Relaxed structures from a DFT study of CHCHC(CHC)CHCH adsorbed on Ni(111)

They can include metastable forms and reference structures, such as a clean host or a free molecule. Learned potentials proposed many of the starting structures, and made any amorphous part.

A slab (C7H5Ni64, net moment 37.4 μB), relaxed in rev-vdW-DF2 with the first 32 atoms held:
76
Lattice="9.8909 0 0 -4.9455 8.5658 0 0 0 22.5" pbc="T T F"
Ni 0 0 6
Ni 2.473 0 6
Ni 4.946 0 6
Ni 7.418 0 6
Ni -1.236 2.141 6
Ni 1.236 2.141 6
Ni 3.709 2.141 6
Ni 6.182 2.141 6
Ni -2.473 4.283 6
Ni 0 4.283 6
Ni 2.473 4.283 6
Ni 4.946 4.283 6
Ni -3.709 6.424 6
Ni -1.236 6.424 6
Ni 1.236 6.424 6
Ni 3.709 6.424 6
Ni 0 1.428 8.019
Ni 2.473 1.428 8.019
Ni 4.946 1.428 8.019
Ni 7.418 1.428 8.019
Ni -1.236 3.569 8.019
Ni 1.236 3.569 8.019
Ni 3.709 3.569 8.019
Ni 6.182 3.569 8.019
Ni -2.473 5.71 8.019
Ni 0 5.71 8.019
Ni 2.473 5.71 8.019
Ni 4.946 5.71 8.019
Ni -3.709 7.852 8.019
Ni -1.236 7.852 8.019
Ni 1.236 7.852 8.019
Ni 3.709 7.852 8.019
Ni 6.176 0.716 10.049
Ni 8.664 0.708 10.021
Ni 0.01 2.847 10.017
Ni 4.955 2.849 10.038
Ni 2.482 2.85 10.021
Ni 7.425 2.855 10.035
Ni 1.249 4.992 10.017
Ni 3.742 4.986 10.046
Ni 6.196 4.984 10.039
Ni -2.456 7.134 10.044
Ni 0.006 7.135 10.023
Ni 2.486 7.139 10.012
Ni 4.96 7.14 10.009
Ni 1.263 0.7 10.054
Ni 3.704 0.697 10.067
Ni -1.241 4.992 10.058
Ni -1.203 2.124 12.003
Ni 1.252 2.181 12.025
Ni 3.687 2.166 12.012
Ni 0.061 4.258 12.01
Ni 2.491 4.285 12.028
Ni 1.298 6.409 12
Ni 3.688 6.417 11.998
Ni 6.148 6.382 12.01
Ni 2.485 8.564 12.012
Ni 9.852 0.058 12.071
Ni 6.194 2.122 12.079
Ni -2.403 4.232 12.128
Ni 4.927 4.246 12.148
Ni -1.137 6.376 12.076
Ni 0.035 8.563 12.075
Ni 2.486 0.041 12.302
C -3.859 7.875 13.266
C 6.11 3.616 13.516
C -1.195 7.821 13.512
H 5.99 2.601 13.988
C -2.693 5.849 14.008
C 5.994 6.659 13.98
H -0.371 8.414 14
C 7.12 4.401 14.149
C -1.399 6.523 14.067
H 5.097 6.29 14.488
H -0.63 6.053 14.694
H -2.049 3.921 14.823

A slab (C7H5Ni64, net moment 36.8 μB), relaxed in rev-vdW-DF2 with the first 32 atoms held:
76
Lattice="9.8909 0 0 -4.9455 8.5658 0 0 0 22.5" pbc="T T F"
Ni 0 0 6
Ni 2.473 0 6
Ni 4.946 0 6
Ni 7.418 0 6
Ni -1.236 2.141 6
Ni 1.236 2.141 6
Ni 3.709 2.141 6
Ni 6.182 2.141 6
Ni -2.473 4.283 6
Ni 0 4.283 6
Ni 2.473 4.283 6
Ni 4.946 4.283 6
Ni -3.709 6.424 6
Ni -1.236 6.424 6
Ni 1.236 6.424 6
Ni 3.709 6.424 6
Ni 0 1.428 8.019
Ni 2.473 1.428 8.019
Ni 4.946 1.428 8.019
Ni 7.418 1.428 8.019
Ni -1.236 3.569 8.019
Ni 1.236 3.569 8.019
Ni 3.709 3.569 8.019
Ni 6.182 3.569 8.019
Ni -2.473 5.71 8.019
Ni 0 5.71 8.019
Ni 2.473 5.71 8.019
Ni 4.946 5.71 8.019
Ni -3.709 7.852 8.019
Ni -1.236 7.852 8.019
Ni 1.236 7.852 8.019
Ni 3.709 7.852 8.019
Ni 1.224 0.7 10.043
Ni 3.716 0.713 10.02
Ni 6.205 0.699 10.031
Ni 8.657 0.705 10.049
Ni -0.003 2.844 10.018
Ni 2.472 2.856 10.018
Ni 4.948 2.862 10.015
Ni 7.422 2.856 10.035
Ni 1.24 4.984 10.02
Ni -2.471 7.132 10.019
Ni 0.005 7.127 10.012
Ni 2.485 7.133 10.035
Ni 4.948 7.133 10.041
Ni -1.245 4.977 10.056
Ni 3.728 5 10.068
Ni 6.196 4.984 10.071
Ni 2.484 0.004 12.029
Ni -1.183 2.119 12.044
Ni 1.274 2.13 12.007
Ni 3.675 2.133 12.004
Ni 6.127 2.076 11.996
Ni 2.474 4.277 12.022
Ni 1.215 6.394 11.995
Ni -3.67 6.458 12.019
Ni -1.224 6.469 12.01
Ni -0.027 8.536 12
Ni 0.024 4.278 12.065
Ni 3.717 6.402 12.091
Ni -4.903 8.55 12.144
Ni 2.435 8.51 12.12
Ni 4.939 4.289 12.154
Ni -2.44 4.351 12.287
C 6.146 3.503 13.297
C 3.811 7.964 13.522
C -1.106 3.882 13.587
C 7.66 1.654 13.968
C 6.329 2.289 13.991
C -1.059 2.502 13.999
H 3.936 6.963 14.016
C 7.749 0.203 14.132
H -0.652 4.631 14.263
H 5.539 1.814 14.584
H -0.196 2.12 14.559
H 2.09 8.304 14.827

A slab (C7H5Ni64, net moment 36.5 μB), relaxed in rev-vdW-DF2 with the first 32 atoms held:
76
Lattice="9.8909 0 0 -4.9455 8.5658 0 0 0 22.5" pbc="T T F"
Ni 0 0 6
Ni 2.473 0 6
Ni 4.946 0 6
Ni 7.418 0 6
Ni -1.236 2.141 6
Ni 1.236 2.141 6
Ni 3.709 2.141 6
Ni 6.182 2.141 6
Ni -2.473 4.283 6
Ni 0 4.283 6
Ni 2.473 4.283 6
Ni 4.946 4.283 6
Ni -3.709 6.424 6
Ni -1.236 6.424 6
Ni 1.236 6.424 6
Ni 3.709 6.424 6
Ni 0 1.428 8.019
Ni 2.473 1.428 8.019
Ni 4.946 1.428 8.019
Ni 7.418 1.428 8.019
Ni -1.236 3.569 8.019
Ni 1.236 3.569 8.019
Ni 3.709 3.569 8.019
Ni 6.182 3.569 8.019
Ni -2.473 5.71 8.019
Ni 0 5.71 8.019
Ni 2.473 5.71 8.019
Ni 4.946 5.71 8.019
Ni -3.709 7.852 8.019
Ni -1.236 7.852 8.019
Ni 1.236 7.852 8.019
Ni 3.709 7.852 8.019
Ni 1.234 0.704 10.033
Ni 3.717 0.726 10.038
Ni 6.207 0.698 10.048
Ni 8.659 0.705 10.042
Ni 2.482 2.85 10.016
Ni 4.955 2.846 10.031
Ni 7.425 2.848 10.019
Ni 0.01 2.869 10.042
Ni -1.228 4.996 10.034
Ni 1.237 5 10.033
Ni 3.719 5 10.033
Ni 6.179 4.987 10.029
Ni -2.454 7.136 10.032
Ni 0.006 7.142 10.027
Ni 4.95 7.133 10.02
Ni 2.471 7.13 10.056
Ni 2.49 0.006 12.023
Ni 4.945 0.038 12.011
Ni 1.221 2.112 12.002
Ni 6.229 2.112 12.031
Ni -1.229 2.163 12.018
Ni 2.42 4.257 12.016
Ni 7.407 4.254 12.01
Ni -3.659 6.405 11.994
Ni 0.035 0.004 12.079
Ni 3.739 2.118 12.149
Ni 5.002 4.246 12.11
Ni -0.038 4.263 12.134
Ni -1.252 6.433 12.073
Ni 3.793 6.398 12.061
Ni 1.21 6.483 12.075
Ni 7.441 0.016 12.16
C 3.726 3.591 13.257
C -0.015 5.6 13.486
C 3.66 7.857 13.489
C 2.695 4.191 14.021
C 2.49 5.642 13.96
H -0.973 5.941 13.973
H 4.43 8.526 13.97
C 1.143 6.191 14.073
C 3.631 6.547 14.063
H 2.001 3.59 14.619
H 4.47 6.216 14.688
H 1.029 7.073 14.715

A slab (C7H5Ni64, net moment 37 μB), relaxed in rev-vdW-DF2 with the first 32 atoms held:
76
Lattice="9.8909 0 0 -4.9455 8.5658 0 0 0 22.5" pbc="T T F"
Ni 0 0 6
Ni 2.473 0 6
Ni 4.946 0 6
Ni 7.418 0 6
Ni -1.236 2.141 6
Ni 1.236 2.141 6
Ni 3.709 2.141 6
Ni 6.182 2.141 6
Ni -2.473 4.283 6
Ni 0 4.283 6
Ni 2.473 4.283 6
Ni 4.946 4.283 6
Ni -3.709 6.424 6
Ni -1.236 6.424 6
Ni 1.236 6.424 6
Ni 3.709 6.424 6
Ni 0 1.428 8.019
Ni 2.473 1.428 8.019
Ni 4.946 1.428 8.019
Ni 7.418 1.428 8.019
Ni -1.236 3.569 8.019
Ni 1.236 3.569 8.019
Ni 3.709 3.569 8.019
Ni 6.182 3.569 8.019
Ni -2.473 5.71 8.019
Ni 0 5.71 8.019
Ni 2.473 5.71 8.019
Ni 4.946 5.71 8.019
Ni -3.709 7.852 8.019
Ni -1.236 7.852 8.019
Ni 1.236 7.852 8.019
Ni 3.709 7.852 8.019
Ni 3.708 0.715 10.043
Ni 8.666 0.727 10.049
Ni 0.001 2.846 10.02
Ni 2.49 2.839 10.024
Ni 4.948 2.841 10.031
Ni -1.235 4.991 10.013
Ni 1.237 4.986 10.027
Ni 3.715 4.988 10.011
Ni 6.19 4.982 10.019
Ni -2.47 7.146 10.04
Ni 0.005 7.142 10.034
Ni 2.479 7.146 10.031
Ni 4.953 7.139 10.021
Ni 1.243 0.695 10.051
Ni 6.19 0.704 10.05
Ni 7.445 2.838 10.057
Ni 1.296 2.134 12.001
Ni 6.177 2.172 12.001
Ni 2.506 4.295 11.997
Ni 4.95 4.27 12.021
Ni 7.394 4.298 12.019
Ni -1.229 6.387 12.01
Ni 1.254 6.42 12.019
Ni 3.709 6.364 12.003
Ni 6.184 6.374 12.002
Ni -0.009 4.352 12.062
Ni -2.438 8.48 12.145
Ni 0.02 8.537 12.084
Ni 2.478 8.541 12.077
Ni 4.945 8.46 12.085
Ni 3.764 2.137 12.155
Ni 8.618 2.156 12.306
C 0.074 3.004 13.253
C 8.675 0.679 13.524
C 3.721 0.81 13.53
H 7.75 0.262 14.013
H 4.663 0.414 14.002
C 1.243 0.99 14.017
C 1.148 2.437 13.972
C 0.011 0.21 14.079
C 2.536 0.332 14.164
H 1.919 3.035 14.467
H 4.978 7.875 14.707
H -2.356 8.037 14.844
